Relaxed structures from a DFT study of these cases:
- the reaction MoO2Cl2 → MoO2Cl* + Cl* on hydroxylated monoclinic ZrO2(-111), with 4.5 bridging OH per nm²
- the reaction O-H* + MoO2Cl2 → O-MoOCl2(OH)* on hydroxylated monoclinic ZrO2(-111), with 4.5 bridging OH per nm²
- the reaction O-H* + MoO2Cl2 → O-MoO2Cl* + HCl on hydroxylated monoclinic ZrO2(-111), with 4.5 bridging OH per nm²
- MoO2Cl2 adsorbed on hydroxylated monoclinic ZrO2(-111), with 4.5 bridging OH per nm²

They can include metastable forms and reference structures, such as a clean host or a free molecule. Learned potentials proposed many of the starting structures, and made any amorphous part.

A slab (Cl2H12MoO80Zr36), relaxed in r2SCAN+rVV10 with the first 45 atoms held:
131
Lattice="11.9703 0 0 -4.9808 11.1149 0 0 0 30" pbc="T T F"
H 0.136 2.003 6.001
H 6.455 5.707 6.001
H 0.808 9.414 6
H 7.439 2.71 6.131
H 1.79 6.416 6.131
H -3.862 10.115 6.135
O -0.314 2.757 6.399
O 6.005 6.461 6.4
O 0.357 10.167 6.4
O 7.946 3.331 6.665
O 2.297 7.037 6.664
O -3.355 10.739 6.665
O 10.665 0.424 7.316
O 5.014 4.129 7.315
O -0.636 7.834 7.316
O 4.15 0.677 7.63
O 8.146 0.699 7.563
Zr 9.684 2.355 7.648
O -1.501 4.382 7.631
O 2.496 4.404 7.561
Zr 4.033 6.059 7.648
O -3.154 8.109 7.562
O 4.819 8.087 7.63
Zr -1.617 9.764 7.648
Zr 3.741 2.632 8.046
Zr -1.91 6.337 8.046
Zr 4.411 10.042 8.046
Zr 6.226 0.108 8.101
Zr 0.575 3.813 8.1
Zr 6.894 7.518 8.101
O 1.75 2.014 8.175
O 8.07 5.719 8.178
O 2.42 9.424 8.178
Zr 0.501 0.4 8.405
Zr 6.821 4.106 8.405
Zr 1.17 7.811 8.405
O 5.89 2.14 8.743
O 0.24 5.845 8.743
O 6.559 9.55 8.743
O -0.659 2.231 9.026
O 5.661 5.936 9.027
O 0.01 9.641 9.027
O 8.57 3.07 9.241
O 2.919 6.775 9.241
O -2.731 10.48 9.24
O 3.799 3.016 9.979
O -1.86 6.704 9.989
O 4.472 10.426 9.994
O 6.689 0.194 10.317
O 1.023 3.903 10.309
O 7.353 7.594 10.327
O 0.237 0.312 10.544
O 6.571 4.021 10.545
O 0.912 7.726 10.544
Zr 5.558 2.029 10.837
Zr -0.091 5.739 10.843
Zr 6.222 9.445 10.869
O 4.248 0.466 11.019
O -1.407 4.167 11.048
O 4.916 7.877 11.018
Zr -0.272 2.331 11.157
Zr 6.041 6.04 11.176
Zr 0.39 9.749 11.167
Zr 8.624 3.547 11.279
Zr 2.969 7.266 11.258
Zr -2.682 10.962 11.254
O 9.744 1.73 11.441
O 4.091 5.44 11.407
O -1.564 9.13 11.401
Zr 8.44 0.148 11.591
Zr 2.774 3.873 11.568
Zr -2.88 7.568 11.586
O 1.791 1.878 11.849
O 8.104 5.549 11.921
O 2.456 9.29 11.888
O 7.295 1.995 12.105
O 1.651 5.701 12.101
O -3.998 9.402 12.106
O 4.55 2.927 12.414
O -1.112 6.599 12.436
O 5.218 10.309 12.481
O -0.217 2.801 13.18
O 6.097 6.534 13.194
O 0.437 10.204 13.18
O 3.337 7.354 13.389
O -2.323 11.061 13.381
O 8.969 3.609 13.527
O 8.139 0.077 13.697
O 2.447 3.752 13.663
O -3.223 7.456 13.683
Zr 1.551 1.758 14.007
Zr 2.172 9.188 14.029
Zr 7.834 5.492 14.062
O 0.238 0.181 14.225
Zr 7.651 2.047 14.301
Zr 2.15 5.798 14.319
O 0.94 7.577 14.268
Zr -3.566 9.491 14.324
Zr 4.558 3.254 14.361
O 6.576 3.878 14.374
Zr -1.07 6.997 14.369
Zr 5.267 10.674 14.47
O 5.741 1.442 14.635
Zr -1.185 3.667 14.762
O 0.187 5.214 14.777
O 4.179 5.223 14.788
Zr 4.968 7.267 14.78
O -1.485 8.93 14.759
O 6.466 8.906 14.778
Zr -0.699 10.949 14.773
O 3.321 1.755 15.112
O -2.324 5.479 15.117
O 3.98 9.172 15.09
O 9.624 1.58 15.185
O 0.525 2.606 15.649
O 1.02 9.979 15.706
O 6.687 6.318 15.759
O 3.028 6.858 16.025
O -2.673 10.538 16.005
H 0.273 2.055 16.404
H 6.5 5.628 16.405
H 1.535 10.393 16.418
H 1.845 0.115 16.49
O 7.612 2.353 16.533
H 2.598 7.606 16.455
O 10.262 3.334 16.857
Cl 11.086 0.261 17.298
Mo 9.068 1.733 17.299
H -1.651 3.987 17.561
Cl 3.054 10.799 17.842
O 9.083 2.378 18.849

A slab (Cl2H12MoO80Zr36), relaxed in r2SCAN+rVV10 with the first 45 atoms held:
131
Lattice="11.9703 0 0 -4.9808 11.1149 0 0 0 30" pbc="T T F"
H 0.136 2.003 6.001
H 6.455 5.707 6.001
H 0.808 9.414 6
H 7.439 2.71 6.131
H 1.79 6.416 6.131
H -3.862 10.115 6.135
O -0.314 2.757 6.399
O 6.005 6.461 6.4
O 0.357 10.167 6.4
O 7.946 3.331 6.665
O 2.297 7.037 6.664
O -3.355 10.739 6.665
O 10.665 0.424 7.316
O 5.014 4.129 7.315
O -0.636 7.834 7.316
O 4.15 0.677 7.63
O 8.146 0.699 7.563
Zr 9.684 2.355 7.648
O -1.501 4.382 7.631
O 2.496 4.404 7.561
Zr 4.033 6.059 7.648
O -3.154 8.109 7.562
O 4.819 8.087 7.63
Zr -1.617 9.764 7.648
Zr 3.741 2.632 8.046
Zr -1.91 6.337 8.046
Zr 4.411 10.042 8.046
Zr 6.226 0.108 8.101
Zr 0.575 3.813 8.1
Zr 6.894 7.518 8.101
O 1.75 2.014 8.175
O 8.07 5.719 8.178
O 2.42 9.424 8.178
Zr 0.501 0.4 8.405
Zr 6.821 4.106 8.405
Zr 1.17 7.811 8.405
O 5.89 2.14 8.743
O 0.24 5.845 8.743
O 6.559 9.55 8.743
O -0.659 2.231 9.026
O 5.661 5.936 9.027
O 0.01 9.641 9.027
O 8.57 3.07 9.241
O 2.919 6.775 9.241
O -2.731 10.48 9.24
O 3.799 3.022 9.975
O -1.857 6.706 9.988
O 4.474 10.427 9.993
O 6.69 0.194 10.317
O 1.021 3.903 10.311
O 7.354 7.593 10.323
O 0.235 0.313 10.545
O 6.571 4.022 10.545
O 0.913 7.729 10.543
Zr 5.552 2.029 10.83
Zr -0.088 5.742 10.843
Zr 6.226 9.442 10.868
O 4.247 0.464 11.006
O -1.405 4.169 11.047
O 4.916 7.874 11.009
Zr -0.274 2.333 11.173
Zr 6.041 6.039 11.178
Zr 0.39 9.752 11.168
Zr 8.63 3.555 11.274
Zr 2.971 7.267 11.257
Zr -2.684 10.964 11.253
O 4.093 5.437 11.417
O -1.559 9.132 11.405
O 9.741 1.732 11.45
Zr 8.446 0.141 11.589
Zr 2.768 3.872 11.565
Zr -2.877 7.57 11.58
O 1.787 1.879 11.851
O 8.112 5.554 11.914
O 2.453 9.29 11.89
O 7.294 1.997 12.093
O 1.651 5.705 12.1
O -3.994 9.401 12.099
O 4.524 2.897 12.406
O -1.107 6.602 12.435
O 5.213 10.29 12.478
O -0.223 2.801 13.2
O 6.107 6.558 13.19
O 0.443 10.228 13.186
O 3.342 7.356 13.388
O -2.314 11.06 13.38
O 8.987 3.623 13.542
O 8.142 0.084 13.693
O 2.446 3.759 13.663
O -3.209 7.463 13.678
Zr 1.544 1.754 14.009
Zr 2.176 9.201 14.033
Zr 7.844 5.498 14.055
O 0.239 0.17 14.192
Zr 7.621 2.079 14.236
O 6.542 3.9 14.21
Zr 4.543 3.265 14.345
Zr 2.153 5.807 14.316
O 0.945 7.594 14.267
Zr -3.556 9.493 14.318
Zr -1.066 7.011 14.367
Zr 5.283 10.638 14.475
O 5.749 1.471 14.675
Zr -1.171 3.703 14.812
O 0.193 5.236 14.787
O 4.179 5.226 14.789
Zr 4.971 7.258 14.777
O -1.472 8.943 14.771
O 6.475 8.891 14.766
Zr -0.694 10.955 14.782
O 3.322 1.752 15.105
O -2.319 5.505 15.129
O 3.983 9.158 15.096
O 9.598 1.552 15.182
O 0.537 2.6 15.649
O 6.694 6.295 15.748
O 1.054 10.006 15.729
O 3.021 6.852 16.026
O -2.687 10.543 16
O 7.69 2.645 16.413
H 6.55 5.642 16.441
H 1.613 10.473 16.372
H 1.807 0.102 16.488
H 0.301 2.133 16.461
H 2.587 7.6 16.451
O 10.311 3.319 16.862
Mo 8.955 1.62 17.076
Cl 11.048 0.142 17.187
O 8.094 0.159 17.209
H -1.733 4.023 17.512
Cl 9.103 2.172 19.293

A slab (Cl2H12MoO80Zr36), relaxed in r2SCAN+rVV10 with the first 45 atoms held:
131
Lattice="11.9703 0 0 -4.9808 11.1149 0 0 0 30" pbc="T T F"
H 0.136 2.003 6.001
H 6.455 5.707 6.001
H 0.808 9.414 6
H 7.439 2.71 6.131
H 1.79 6.416 6.131
H -3.862 10.115 6.135
O -0.314 2.757 6.399
O 6.005 6.461 6.4
O 0.357 10.167 6.4
O 7.946 3.331 6.665
O 2.297 7.037 6.664
O -3.355 10.739 6.665
O 10.665 0.424 7.316
O 5.014 4.129 7.315
O -0.636 7.834 7.316
O 4.15 0.677 7.63
O 8.146 0.699 7.563
Zr 9.684 2.355 7.648
O -1.501 4.382 7.631
O 2.496 4.404 7.561
Zr 4.033 6.059 7.648
O -3.154 8.109 7.562
O 4.819 8.087 7.63
Zr -1.617 9.764 7.648
Zr 3.741 2.632 8.046
Zr -1.91 6.337 8.046
Zr 4.411 10.042 8.046
Zr 6.226 0.108 8.101
Zr 0.575 3.813 8.1
Zr 6.894 7.518 8.101
O 1.75 2.014 8.175
O 8.07 5.719 8.178
O 2.42 9.424 8.178
Zr 0.501 0.4 8.405
Zr 6.821 4.106 8.405
Zr 1.17 7.811 8.405
O 5.89 2.14 8.743
O 0.24 5.845 8.743
O 6.559 9.55 8.743
O -0.659 2.231 9.026
O 5.661 5.936 9.027
O 0.01 9.641 9.027
O 8.57 3.07 9.241
O 2.919 6.775 9.241
O -2.731 10.48 9.24
O 3.801 3.017 9.999
O -1.848 6.719 9.976
O 4.457 10.416 9.987
O 6.682 0.189 10.329
O 1.043 3.897 10.317
O 7.339 7.603 10.303
O 0.243 0.322 10.545
O 6.557 4.018 10.543
O 0.921 7.724 10.547
Zr -0.086 5.731 10.836
Zr 6.223 9.444 10.842
Zr 5.552 2.038 10.87
O 4.247 0.47 11.025
O -1.403 4.169 11.006
O 4.912 7.872 11.051
Zr -0.281 2.344 11.165
Zr 6.049 6.038 11.159
Zr 0.39 9.744 11.172
Zr 8.619 3.554 11.254
Zr 2.973 7.25 11.283
Zr -2.683 10.966 11.257
O 9.738 1.725 11.41
O 4.095 5.436 11.438
O -1.556 9.138 11.399
Zr 8.418 0.164 11.589
Zr 2.793 3.858 11.598
Zr -2.878 7.574 11.557
O 8.111 5.581 11.847
O 1.789 1.886 11.893
O 2.457 9.258 11.918
O 7.296 2.001 12.115
O 1.648 5.691 12.11
O -4.008 9.397 12.083
O -1.106 6.605 12.409
O 5.199 10.311 12.43
O 4.564 2.916 12.494
O -0.225 2.833 13.18
O 6.114 6.505 13.184
O 0.443 10.239 13.195
O 8.976 3.657 13.388
O -2.331 11.015 13.365
O 3.333 7.309 13.524
O -3.191 7.461 13.647
O 8.076 0.06 13.69
O 2.509 3.8 13.723
Zr 1.497 1.763 14.015
Zr 7.876 5.47 14.004
Zr 2.188 9.185 14.055
O 0.26 0.182 14.246
Zr 7.74 2.099 14.337
O 6.554 3.901 14.293
Zr 2.036 5.757 14.323
Zr -1.083 6.966 14.348
O 0.921 7.581 14.287
Zr -3.509 9.498 14.306
Zr 5.242 10.708 14.365
Zr 4.583 3.267 14.479
O 0.125 5.176 14.731
O 6.496 8.95 14.737
O 9.827 1.534 14.77
Zr -1.354 3.545 14.784
Zr 5.147 7.38 14.77
O -1.469 8.923 14.788
Zr -0.682 10.938 14.776
O 5.819 1.525 14.885
O 3.33 1.692 14.974
O -2.318 5.46 15.105
O 3.982 9.192 15.11
O 4.097 5.327 15.198
O 6.915 6.407 15.626
O 0.387 2.575 15.725
O 1.047 9.988 15.756
O 8.643 3.133 16.023
O -2.649 10.559 16.009
H 0.957 3.058 16.345
H 1.887 0.181 16.442
H 1.544 10.515 16.389
H 8.172 3.83 16.495
H 6.867 6.04 16.518
O 2.153 6.237 16.464
O 4.731 7.209 16.914
H 1.439 6.534 17.034
Cl 3.027 3.433 17.311
Mo 3.905 5.725 17.373
Cl 5.912 4.611 17.949
O 3.235 6.087 18.864

A slab (Cl2H12MoO80Zr36), relaxed in r2SCAN+rVV10 with the first 45 atoms held:
131
Lattice="11.9703 0 0 -4.9808 11.1149 0 0 0 30" pbc="T T F"
H 0.136 2.003 6.001
H 6.455 5.707 6.001
H 0.808 9.414 6
H 7.439 2.71 6.131
H 1.79 6.416 6.131
H -3.862 10.115 6.135
O -0.314 2.757 6.399
O 6.005 6.461 6.4
O 0.357 10.167 6.4
O 7.946 3.331 6.665
O 2.297 7.037 6.664
O -3.355 10.739 6.665
O 10.665 0.424 7.316
O 5.014 4.129 7.315
O -0.636 7.834 7.316
O 4.15 0.677 7.63
O 8.146 0.699 7.563
Zr 9.684 2.355 7.648
O -1.501 4.382 7.631
O 2.496 4.404 7.561
Zr 4.033 6.059 7.648
O -3.154 8.109 7.562
O 4.819 8.087 7.63
Zr -1.617 9.764 7.648
Zr 3.741 2.632 8.046
Zr -1.91 6.337 8.046
Zr 4.411 10.042 8.046
Zr 6.226 0.108 8.101
Zr 0.575 3.813 8.1
Zr 6.894 7.518 8.101
O 1.75 2.014 8.175
O 8.07 5.719 8.178
O 2.42 9.424 8.178
Zr 0.501 0.4 8.405
Zr 6.821 4.106 8.405
Zr 1.17 7.811 8.405
O 5.89 2.14 8.743
O 0.24 5.845 8.743
O 6.559 9.55 8.743
O -0.659 2.231 9.026
O 5.661 5.936 9.027
O 0.01 9.641 9.027
O 8.57 3.07 9.241
O 2.919 6.775 9.241
O -2.731 10.48 9.24
O 3.796 3.005 9.983
O -1.861 6.703 9.99
O 4.47 10.427 9.989
O 6.69 0.194 10.318
O 1.022 3.9 10.312
O 7.353 7.593 10.328
O 0.238 0.316 10.544
O 6.573 4.018 10.545
O 0.911 7.727 10.544
Zr 5.558 2.026 10.836
Zr -0.092 5.741 10.844
Zr 6.222 9.445 10.869
O 4.248 0.469 11.028
O 4.918 7.871 11.025
O -1.407 4.169 11.057
Zr -0.272 2.333 11.168
Zr 6.04 6.038 11.172
Zr 0.389 9.75 11.167
Zr 8.624 3.551 11.279
Zr 2.969 7.26 11.256
Zr -2.685 10.962 11.255
O 9.741 1.733 11.446
O 4.086 5.437 11.394
O -1.565 9.133 11.401
Zr 8.452 0.139 11.591
Zr 2.774 3.871 11.572
Zr -2.88 7.569 11.589
O 1.789 1.875 11.863
O 8.101 5.554 11.92
O 2.454 9.287 11.889
O 7.29 1.988 12.117
O 1.646 5.699 12.101
O -3.997 9.406 12.106
O 4.576 2.949 12.421
O -1.106 6.612 12.438
O 5.211 10.297 12.456
O -0.216 2.799 13.195
O 6.084 6.482 13.203
O 0.43 10.199 13.183
O 3.326 7.334 13.384
O -2.327 11.064 13.39
O 8.932 3.627 13.512
O 8.151 0.062 13.711
O 2.453 3.75 13.66
O -3.223 7.46 13.686
Zr 1.534 1.759 14.022
Zr 2.168 9.179 14.021
Zr 7.824 5.486 14.07
O 0.233 0.17 14.256
Zr 7.656 2.033 14.283
Zr 2.144 5.792 14.321
O 0.939 7.595 14.303
Zr -3.572 9.492 14.332
Zr 4.557 3.248 14.37
Zr -1.072 7.005 14.374
O 6.603 3.847 14.549
Zr 5.261 10.63 14.481
O 5.726 1.439 14.628
O 6.458 8.878 14.745
Zr -1.199 3.698 14.775
O 0.185 5.244 14.77
O 4.18 5.211 14.793
Zr 4.955 7.244 14.787
O -1.478 8.941 14.777
Zr -0.709 10.947 14.774
O 9.736 1.651 15.04
O 3.31 1.764 15.13
O -2.333 5.491 15.101
O 3.958 9.126 15.082
O 0.522 2.649 15.646
O 1.068 10.032 15.743
O 6.694 6.343 15.766
O 3.024 6.827 16.033
O -2.689 10.54 16.015
H 1.628 10.648 16.232
H 6.544 5.674 16.442
H 2.583 7.577 16.448
H 1.82 0.109 16.504
O 7.793 1.597 16.454
H 0.605 2.503 16.599
O 5.292 11.068 16.685
O 10.129 3.29 16.789
Mo 9.747 1.574 17.114
H 7.141 1.696 17.156
Cl -0.281 1.624 18.511
Cl 8.544 1.421 19.089

A slab (Cl2H12MoO80Zr36), relaxed in r2SCAN+rVV10 with the first 45 atoms held:
131
Lattice="11.9703 0 0 -4.9808 11.1149 0 0 0 30" pbc="T T F"
H 0.136 2.003 6.001
H 6.455 5.707 6.001
H 0.808 9.414 6
H 7.439 2.71 6.131
H 1.79 6.416 6.131
H -3.862 10.115 6.135
O -0.314 2.757 6.399
O 6.005 6.461 6.4
O 0.357 10.167 6.4
O 7.946 3.331 6.665
O 2.297 7.037 6.664
O -3.355 10.739 6.665
O 10.665 0.424 7.316
O 5.014 4.129 7.315
O -0.636 7.834 7.316
O 4.15 0.677 7.63
O 8.146 0.699 7.563
Zr 9.684 2.355 7.648
O -1.501 4.382 7.631
O 2.496 4.404 7.561
Zr 4.033 6.059 7.648
O -3.154 8.109 7.562
O 4.819 8.087 7.63
Zr -1.617 9.764 7.648
Zr 3.741 2.632 8.046
Zr -1.91 6.337 8.046
Zr 4.411 10.042 8.046
Zr 6.226 0.108 8.101
Zr 0.575 3.813 8.1
Zr 6.894 7.518 8.101
O 1.75 2.014 8.175
O 8.07 5.719 8.178
O 2.42 9.424 8.178
Zr 0.501 0.4 8.405
Zr 6.821 4.106 8.405
Zr 1.17 7.811 8.405
O 5.89 2.14 8.743
O 0.24 5.845 8.743
O 6.559 9.55 8.743
O -0.659 2.231 9.026
O 5.661 5.936 9.027
O 0.01 9.641 9.027
O 8.57 3.07 9.241
O 2.919 6.775 9.241
O -2.731 10.48 9.24
O 3.802 3.028 9.973
O -1.855 6.71 9.988
O 4.476 10.43 9.99
O 6.689 0.195 10.313
O 1.02 3.904 10.312
O 7.355 7.596 10.322
O 0.235 0.313 10.545
O 6.571 4.02 10.549
O 0.914 7.731 10.544
Zr 5.552 2.03 10.832
Zr -0.089 5.744 10.844
Zr 6.228 9.442 10.864
O 4.245 0.462 10.994
O -1.406 4.17 11.046
O 4.914 7.877 11.005
Zr -0.276 2.336 11.172
Zr 6.042 6.041 11.181
Zr 0.388 9.753 11.166
Zr 8.626 3.559 11.279
Zr 2.971 7.27 11.259
Zr -2.683 10.965 11.252
O 4.096 5.438 11.425
O -1.558 9.134 11.41
O 9.743 1.735 11.45
Zr 8.442 0.145 11.578
Zr 2.769 3.874 11.562
Zr -2.877 7.569 11.584
O 1.784 1.88 11.849
O 8.114 5.564 11.908
O 2.451 9.296 11.891
O 7.3 1.987 12.099
O 1.651 5.709 12.1
O -3.995 9.402 12.101
O 4.502 2.868 12.402
O -1.108 6.601 12.438
O 5.21 10.299 12.469
O -0.216 2.806 13.207
O 6.111 6.584 13.187
O 0.446 10.249 13.184
O 3.341 7.367 13.389
O -2.315 11.063 13.379
O 8.99 3.634 13.525
O 8.148 0.098 13.689
O 2.454 3.764 13.658
O -3.207 7.461 13.685
Zr 1.56 1.759 14.002
Zr 2.173 9.206 14.036
O 6.534 3.896 14.062
Zr 7.84 5.495 14.053
O 0.235 0.185 14.201
Zr 7.643 2.072 14.243
Zr 4.556 3.277 14.336
Zr 2.146 5.808 14.317
O 0.941 7.603 14.26
Zr -3.564 9.498 14.316
Zr -1.066 7.002 14.373
Zr 5.262 10.685 14.447
O 5.776 1.491 14.715
Zr -1.197 3.669 14.807
O 0.194 5.24 14.798
O 4.182 5.232 14.789
Zr 4.972 7.279 14.769
O -1.472 8.945 14.776
O 6.465 8.92 14.766
Zr -0.688 10.953 14.784
O 3.33 1.754 15.103
O -2.315 5.485 15.131
O 3.982 9.188 15.094
O 9.63 1.636 15.173
O 0.548 2.612 15.635
O 6.693 6.31 15.727
O 1.054 10.018 15.732
O 3.018 6.867 16.02
O -2.692 10.551 16.001
H 1.615 10.578 16.301
H 2.576 7.612 16.445
H 1.819 0.142 16.458
H 6.621 5.714 16.479
H 0.569 2.471 16.583
Cl 7.503 3.262 16.754
O 10.389 3.306 16.945
O 7.971 0.441 17.039
Cl 6.061 11.112 17.229
Mo 9.255 1.547 17.299
H -1.805 4.049 17.514
O 9.274 1.871 18.952

A slab (H12O78Zr36), relaxed in r2SCAN+rVV10 with the first 45 atoms held:
126
Lattice="11.9703 0 0 -4.9808 11.1149 0 0 0 30" pbc="T T F"
H 0.136 2.003 6.001
H 6.455 5.707 6.001
H 0.808 9.414 6
H 7.439 2.71 6.131
H 1.79 6.416 6.131
H -3.862 10.115 6.135
O -0.314 2.757 6.399
O 6.005 6.461 6.4
O 0.357 10.167 6.4
O 7.946 3.331 6.665
O 2.297 7.037 6.664
O -3.355 10.739 6.665
O 10.665 0.424 7.316
O 5.014 4.129 7.315
O -0.636 7.834 7.316
O 4.15 0.677 7.63
O 8.146 0.699 7.563
Zr 9.684 2.355 7.648
O -1.501 4.382 7.631
O 2.496 4.404 7.561
Zr 4.033 6.059 7.648
O -3.154 8.109 7.562
O 4.819 8.087 7.63
Zr -1.617 9.764 7.648
Zr 3.741 2.632 8.046
Zr -1.91 6.337 8.046
Zr 4.411 10.042 8.046
Zr 6.226 0.108 8.101
Zr 0.575 3.813 8.1
Zr 6.894 7.518 8.101
O 1.75 2.014 8.175
O 8.07 5.719 8.178
O 2.42 9.424 8.178
Zr 0.501 0.4 8.405
Zr 6.821 4.106 8.405
Zr 1.17 7.811 8.405
O 5.89 2.14 8.743
O 0.24 5.845 8.743
O 6.559 9.55 8.743
O -0.659 2.231 9.026
O 5.661 5.936 9.027
O 0.01 9.641 9.027
O 8.57 3.07 9.241
O 2.919 6.775 9.241
O -2.731 10.48 9.24
O 3.799 3.006 9.992
O -1.864 6.698 9.99
O 4.477 10.415 9.983
O 6.679 0.198 10.31
O 1.03 3.902 10.327
O 7.353 7.598 10.321
O 0.238 0.314 10.549
O 6.571 4.022 10.543
O 0.902 7.717 10.54
Zr 5.543 2.034 10.833
Zr -0.087 5.74 10.847
Zr 6.236 9.437 10.855
O 4.246 0.467 11.029
O 4.918 7.875 11.026
O -1.399 4.166 11.056
Zr -0.27 2.335 11.199
Zr 6.037 6.04 11.175
Zr 0.379 9.742 11.166
Zr 8.635 3.57 11.27
Zr 2.968 7.256 11.258
Zr -2.689 10.964 11.263
O 9.729 1.732 11.439
O 4.089 5.432 11.404
O -1.568 9.133 11.405
Zr 8.431 0.138 11.542
Zr 2.776 3.865 11.595
Zr -2.882 7.566 11.592
O 1.807 1.871 11.864
O 8.092 5.567 11.912
O 2.438 9.271 11.861
O 7.294 2.001 12.099
O 1.655 5.701 12.114
O -4.007 9.402 12.111
O -1.115 6.607 12.433
O 5.209 10.312 12.442
O 4.601 2.934 12.453
O -0.212 2.74 13.217
O 6.077 6.497 13.205
O 0.426 10.212 13.187
O 3.338 7.361 13.396
O -2.342 11.054 13.4
O 8.934 3.659 13.49
O 8.077 0.019 13.616
O 2.457 3.743 13.674
O -3.231 7.463 13.686
Zr 1.528 1.759 14.032
Zr 2.173 9.174 14.014
Zr 7.824 5.492 14.071
Zr 7.712 2.021 14.181
O 0.221 0.161 14.29
Zr 2.123 5.783 14.332
O 0.932 7.582 14.269
Zr -3.583 9.488 14.342
Zr 4.599 3.247 14.408
Zr -1.074 6.978 14.375
Zr 5.213 10.717 14.39
O 6.636 3.841 14.575
O 5.828 1.432 14.8
O 0.176 5.219 14.783
O 4.181 5.205 14.817
Zr 4.96 7.28 14.786
O -1.484 8.926 14.793
O 6.44 8.901 14.788
Zr -0.697 10.93 14.782
Zr -1.266 3.624 14.89
O 9.581 1.555 14.979
O 3.348 1.746 15.11
O -2.357 5.502 15.122
O 3.958 9.217 15.117
O 0.511 2.57 15.679
O 6.66 6.334 15.782
O 1.049 9.962 15.757
O 3.018 6.867 16.024
O -2.672 10.55 16.027
H 6.417 5.581 16.332
H 1.569 10.578 16.284
H 1.866 0.182 16.444
H 2.566 7.615 16.429
H 0.474 2.572 16.638
O 10.33 3.512 16.865
H 9.965 4.317 17.242

A slab (H12O78Zr36), relaxed in r2SCAN+rVV10 with the first 45 atoms held:
126
Lattice="11.9703 0 0 -4.9808 11.1149 0 0 0 30" pbc="T T F"
H 0.136 2.003 6.001
H 6.455 5.707 6.001
H 0.808 9.414 6
H 7.439 2.71 6.131
H 1.79 6.416 6.131
H -3.862 10.115 6.135
O -0.314 2.757 6.399
O 6.005 6.461 6.4
O 0.357 10.167 6.4
O 7.946 3.331 6.665
O 2.297 7.037 6.664
O -3.355 10.739 6.665
O 10.665 0.424 7.316
O 5.014 4.129 7.315
O -0.636 7.834 7.316
O 4.15 0.677 7.63
O 8.146 0.699 7.563
Zr 9.684 2.355 7.648
O -1.501 4.382 7.631
O 2.496 4.404 7.561
Zr 4.033 6.059 7.648
O -3.154 8.109 7.562
O 4.819 8.087 7.63
Zr -1.617 9.764 7.648
Zr 3.741 2.632 8.046
Zr -1.91 6.337 8.046
Zr 4.411 10.042 8.046
Zr 6.226 0.108 8.101
Zr 0.575 3.813 8.1
Zr 6.894 7.518 8.101
O 1.75 2.014 8.175
O 8.07 5.719 8.178
O 2.42 9.424 8.178
Zr 0.501 0.4 8.405
Zr 6.821 4.106 8.405
Zr 1.17 7.811 8.405
O 5.89 2.14 8.743
O 0.24 5.845 8.743
O 6.559 9.55 8.743
O -0.659 2.231 9.026
O 5.661 5.936 9.027
O 0.01 9.641 9.027
O 8.57 3.07 9.241
O 2.919 6.775 9.241
O -2.731 10.48 9.24
O 3.79 2.998 10
O -1.847 6.727 9.989
O 4.459 10.424 9.979
O 6.677 0.2 10.308
O 1.04 3.892 10.333
O 7.348 7.589 10.303
O 0.248 0.325 10.54
O 6.562 4.019 10.546
O 0.912 7.718 10.541
Zr 5.553 2.029 10.85
Zr 6.232 9.436 10.838
Zr -0.092 5.738 10.859
O 4.241 0.461 11.041
O -1.4 4.178 11.022
O 4.92 7.872 11.041
Zr 0.4 9.738 11.127
Zr -0.278 2.338 11.176
Zr 6.042 6.037 11.17
Zr 8.619 3.566 11.258
Zr 2.974 7.246 11.258
Zr -2.693 10.951 11.285
O 9.736 1.746 11.404
O 4.083 5.416 11.405
O -1.543 9.143 11.444
Zr 8.427 0.174 11.572
Zr 2.774 3.849 11.612
Zr -2.878 7.579 11.579
O 1.778 1.849 11.927
O 8.109 5.592 11.887
O 2.462 9.277 11.864
O 7.302 2.003 12.113
O 1.653 5.691 12.128
O -4.011 9.396 12.06
O 5.231 10.374 12.403
O 4.548 2.88 12.47
O -1.098 6.621 12.456
O 0.5 10.28 13.138
O -0.226 2.81 13.202
O 6.076 6.448 13.19
O 8.99 3.674 13.395
O 3.34 7.358 13.396
O -2.388 11.024 13.487
O 8.101 0.044 13.671
O 2.436 3.725 13.725
O -3.175 7.481 13.687
Zr 7.831 5.49 14.033
Zr 2.233 9.174 14.013
Zr 1.508 1.761 14.075
Zr 7.802 2.1 14.325
O 6.596 3.881 14.333
Zr 2.095 5.778 14.342
O 0.925 7.615 14.257
Zr 4.595 3.245 14.416
Zr -1.068 7.027 14.401
Zr -3.6 9.422 14.431
Zr 5.24 10.659 14.352
O 0.272 0.15 14.53
O 6.349 8.833 14.547
Zr -0.555 10.959 14.662
O 5.876 1.484 14.849
O 9.83 1.523 14.787
Zr -1.345 3.586 14.784
O 0.157 5.228 14.798
O 4.18 5.196 14.805
Zr 4.96 7.24 14.773
O -1.464 9.061 14.931
O 3.34 1.672 15.133
O -2.327 5.511 15.108
O 3.96 9.196 15.156
O 1.102 9.987 15.73
O 0.359 2.633 15.774
O 6.753 6.375 15.751
O 8.715 3.171 16.036
O 2.985 6.843 16.02
H 7.308 7.049 16.175
H 1.618 10.613 16.247
H 0.125 1.9 16.354
H 8.275 3.925 16.445
H 2.536 7.592 16.426
O -3.661 9.16 16.434
H 7.477 9.306 16.892
